Relaxed structures: Tl3Pt on amorphous SiO2

The learned potential PET-MAD made the oxide and the electrode by melting and quenching. DFT then relaxed the atoms toward forces of 0.1 eV/Å.

A periodic stack of oxide and electrode (O68Pt12Si34Tl36), relaxed in r2SCAN:
150
Lattice="10.5 0 0 0 10.5 0 0 0 27.1194" pbc="T T T"
O 6.444 7.191 0.102
O 4.855 5.058 0.357
Si 3.092 8.196 0.483
Si 4.737 3.501 0.778
O 6.258 2.957 0.898
O 8.922 3.673 0.872
Si 10.312 4.531 0.979
Si 5.434 6.393 1.068
O 6.813 9.639 1.161
O 1.136 3.644 1.282
O 4.194 7.387 1.348
O 2.408 9.271 1.46
Si 7.695 2.938 1.66
O 8.112 1.391 1.835
O 2.018 1.327 1.992
O 3.757 3.386 2.071
O 10.091 5.568 2.2
Si 2.202 2.907 2.25
Si 7.589 10.444 2.326
O 6.276 5.966 2.383
Si 2.162 10.348 2.623
O 8.848 9.538 2.74
O 7.403 3.658 3.091
O 0.846 9.911 3.423
O 6.592 0.174 3.572
Si 6.938 5.128 3.603
Si 9.868 6.039 3.727
O 3.363 10.425 3.708
O 1.883 3.29 3.784
O 10.225 7.592 3.828
Si 9.988 9.165 3.812
O 8.303 5.827 4.148
O 4.408 7.315 4.326
O 5.762 5.013 4.736
O 0.436 5.3 4.695
O 10.164 1.662 4.811
Si 1.684 4.327 5.004
Si 6.354 0.138 5.168
Si 4.487 5.914 5.208
Si 3.484 0.199 5.301
O 3.094 5.094 5.28
O 9.516 9.633 5.293
O 4.951 0.906 5.513
O 6.133 9.072 5.605
Si 4.758 8.204 5.689
Si 9.273 0.652 5.801
O 7.66 0.835 5.878
O 2.21 1.015 5.853
Si 0.816 1.835 6.014
O 3.568 9.248 6.049
O 1.248 3.377 6.26
O 4.806 6.811 6.584
O 10.259 1.085 7.071
Tl 7.032 3.803 7.701
Tl 8.768 6.47 7.894
Tl 1.461 9.413 8.891
Tl 6.425 1.094 8.996
Tl 3.935 3.396 9.081
Tl 9.872 3.934 9.284
Tl 1.704 6.279 9.344
Tl 8.012 8.992 9.255
Tl 5.781 5.995 9.592
Tl 9.469 1.19 10.549
Pt 1.779 3.896 10.712
Tl 4.473 9.988 10.804
Pt 8.296 5.809 11.045
Tl 6.925 3.306 11.449
Pt 6.396 7.968 11.351
Pt 2.383 8.274 11.45
Tl 10.189 7.7 11.638
Tl 3.679 5.801 12.077
Tl 1.333 0.293 12.173
Tl 3.564 2.339 12.324
Tl 10.116 4.185 12.465
Tl 7.663 10.127 12.555
Pt 8.67 1.991 13.414
Pt 5.228 9.411 13.476
Pt 5.299 3.992 13.595
Tl 6.826 6.269 13.567
Pt 1.202 2.408 13.977
Tl 1.216 5.921 14.326
Tl 2.831 8.729 14.355
Tl 9.05 8.074 14.524
Tl 5.955 1.436 14.623
Pt 3.043 3.958 15.105
Tl 10.209 0.452 15.221
Tl 8.183 3.803 15.398
Tl 4.299 6.276 15.973
Tl 6.19 8.699 15.957
Tl 2.95 1.288 16.164
Pt 0.855 8.516 16.22
Pt 5.516 3.729 16.433
Pt 9.633 6.09 16.351
Tl 0.654 3.563 16.793
Tl 3.28 9.104 17.705
Tl 7.177 5.738 17.752
Tl 9.03 8.68 17.819
Tl 1.524 6.376 17.934
Tl 5.994 1.547 17.973
Tl 3.555 3.913 18.456
Tl 6.205 9.194 19.346
O 10.181 7.433 20.059
O 0.495 2.001 20.613
O 10.492 4.789 20.808
O 1.253 9.779 20.977
Si 0.216 8.515 21.213
Si 10.011 6.265 21.253
Si 10.389 3.288 21.443
Si 1.143 0.831 21.579
O 8.837 2.969 21.68
O 9.34 9.178 21.757
O 8.515 6.165 21.886
O 2.481 1.574 22.168
O 0.501 7.211 22.222
O 6.287 2.841 22.343
O 3.346 6.907 22.483
O 7.933 0.625 22.594
Si 7.779 2.216 22.621
O 6.152 7.308 22.583
O 0.108 0.662 22.834
O 0.708 3.364 22.855
O 3.118 4.282 22.881
Si 9.256 10.273 22.933
Si 2.249 2.916 23.114
Si 7.456 6.462 23.086
Si 4.694 7.418 23.295
Si 3.083 5.726 23.638
O 6.823 5.12 23.7
Si 6.413 3.589 23.824
O 4.508 8.918 23.847
O 7.792 2.754 24.186
O 8.204 7.223 24.289
O 4.442 6.242 24.446
O 9.234 9.627 24.389
O 2.607 2.455 24.619
O 5.141 3.292 24.734
O 1.856 5.746 24.697
O 4.523 0.712 25.066
Si 9.163 8.203 25.137
Si 4.056 2.225 25.297
O 0.12 7.567 25.303
Si 4.742 9.638 25.275
O 6.262 9.372 25.744
Si 1.05 6.421 25.945
O 3.738 9.024 26.374
O 8.568 8.501 26.609
O 0.125 5.327 26.717
O 3.936 2.575 26.851
O 2.036 7.122 27.016
Si 7.015 8.683 26.996

A periodic stack of oxide and electrode (O68Pt12Si34Tl36), relaxed in r2SCAN:
150
Lattice="10.5 0 0 0 10.5 0 0 0 27.8878" pbc="T T T"
O 4.304 1.695 0.121
O 7.235 8.521 0.759
Si 8.627 7.693 0.87
Si 5.756 9.074 1.046
O 2.241 0.437 1.121
O 9.599 8.785 1.518
Si 4.881 1.521 1.618
O 5.647 0.096 1.691
O 8.864 6.347 1.777
O 5.221 7.947 2.051
O 5.515 2.956 2.159
O 0.044 0.478 2.272
O 3.22 4.562 2.427
O 1.016 6.187 2.353
Si 1.619 0.823 2.601
O 3.589 1.796 2.688
Si 9.572 9.818 2.737
Si 9.982 5.8 2.838
Si 4.133 3.353 3.01
O 9.937 4.189 3.027
Si 2.382 5.786 3.148
O 8.114 10.419 3.214
O 1.212 2.269 3.309
O 3.404 6.991 3.47
Si 4.92 7.546 3.558
O 2.188 10.224 3.68
Si 10.374 2.939 3.975
O 10.164 9.082 4.049
O 8.997 2.12 4.254
O 9.624 6.424 4.287
O 5.919 6.463 4.293
O 5.131 8.893 4.444
Si 8.028 0.851 4.569
O 4.334 3.648 4.562
O 1.857 5.342 4.588
O 6.477 1.261 4.953
Si 2.468 10.215 5.283
O 3.6 0.91 5.414
O 0.427 3.357 5.459
Si 10.062 9.5 5.609
O 8.771 10.498 5.765
Si 1.314 4.633 5.912
Si 6.266 6.307 5.9
Si 9.478 6.565 5.885
Si 5.146 1.135 5.95
O 3.203 8.946 6.043
O 0.977 10.246 5.987
Si 4.842 8.897 6.056
Si 4.307 3.894 6.17
O 7.88 6.2 6.192
O 9.775 8.093 6.382
O 5.416 5.043 6.468
O 0.181 5.647 6.577
O 2.753 4.222 6.652
O 5.594 7.6 6.657
O 4.954 2.521 6.786
O 5.439 10.241 6.75
Tl 8.342 3.205 8.027
Tl 3.09 0.983 9.376
Tl 0.89 3.272 9.369
Tl 1.155 7.547 9.453
Tl 8.399 0.46 9.696
Tl 3.999 5.756 9.945
Tl 6.816 8.03 10.004
Tl 5.817 2.713 10.095
Tl 9.104 5.324 10.118
Pt 3.223 3.363 11.121
Pt 1.262 5.307 11.402
Tl 0.199 9.978 11.484
Pt 8.25 2.979 11.592
Tl 4.247 9.771 11.675
Pt 6.584 0.631 11.895
Pt 9.842 7.247 11.917
Pt 2.127 1.169 12.203
Tl 6.778 5.228 12.35
Pt 4.923 7.222 12.294
Tl 0.189 3.102 12.815
Tl 2.164 7.598 12.884
Tl 7.879 8.954 12.969
Tl 4.672 2.114 13.264
Tl 3.356 4.934 13.539
Tl 7.886 1.874 14.112
Pt 0.052 8.716 14.296
Tl 9.757 6.084 14.466
Tl 2.114 0.074 14.737
Tl 5.286 8.459 14.815
Tl 6.632 5.476 15.547
Pt 7.971 8.257 15.704
Tl 0.699 2.68 15.871
Tl 9.611 10.387 16.346
Tl 5.024 2.151 16.372
Pt 9.175 4.437 16.463
Tl 1.834 7.664 16.467
Tl 3.758 5.125 16.731
Pt 7.779 2.127 16.833
Pt 3.816 9.837 16.764
Tl 6.652 10.169 17.434
Tl 8.956 7.054 17.994
Tl 5.092 7.568 18.1
Tl 0.842 4.987 18.24
Tl 1.574 10.468 18.293
Tl 7.094 4.286 18.599
Tl 3.086 2.739 18.736
Tl 9.656 1.977 18.991
Tl 4.54 0.06 19.732
O 8.551 9.074 20.472
O 0.937 8.09 20.969
O 6.51 7.463 21.262
Si 10.012 8.826 21.287
O 3.74 7.92 21.494
O 10.482 10.35 21.553
O 2.185 5.892 21.688
Si 7.695 8.473 21.765
O 4.761 5.515 21.948
Si 2.169 7.503 21.858
Si 5.099 7.116 22.016
O 0.556 2.232 22.431
O 9.152 7.993 22.447
Si 3.312 5.128 22.59
O 2.81 3.601 22.651
Si 0.07 0.755 22.858
O 6.979 9.392 22.923
Si 1.374 3.282 23.352
O 1.924 7.83 23.441
O 5.347 7.521 23.571
O 0.497 4.623 23.677
O 9.212 0.705 23.808
O 0.962 0.02 24.042
O 3.33 5.75 24.1
Si 6.253 8.699 24.223
Si 2.5 7.003 24.735
O 1.659 2.587 24.775
Si 10.138 0.061 25.033
O 9.373 6.314 24.971
Si 0.136 5.302 25.128
O 5.255 9.656 25.075
O 7.371 8.046 25.198
O 9.73 9.091 25.543
O 1.333 6.294 25.61
Si 8.874 7.697 25.691
O 3.315 7.985 25.718
Si 0.766 2.566 26.126
O 10.307 1.228 26.162
O 10.488 4.015 26.16
Si 4.109 9.313 26.196
O 3.044 0.02 26.467
O 8.972 7.296 27.248
O 1.845 2.35 27.303
O 4.875 9.036 27.591
Si 2.822 1.108 27.661
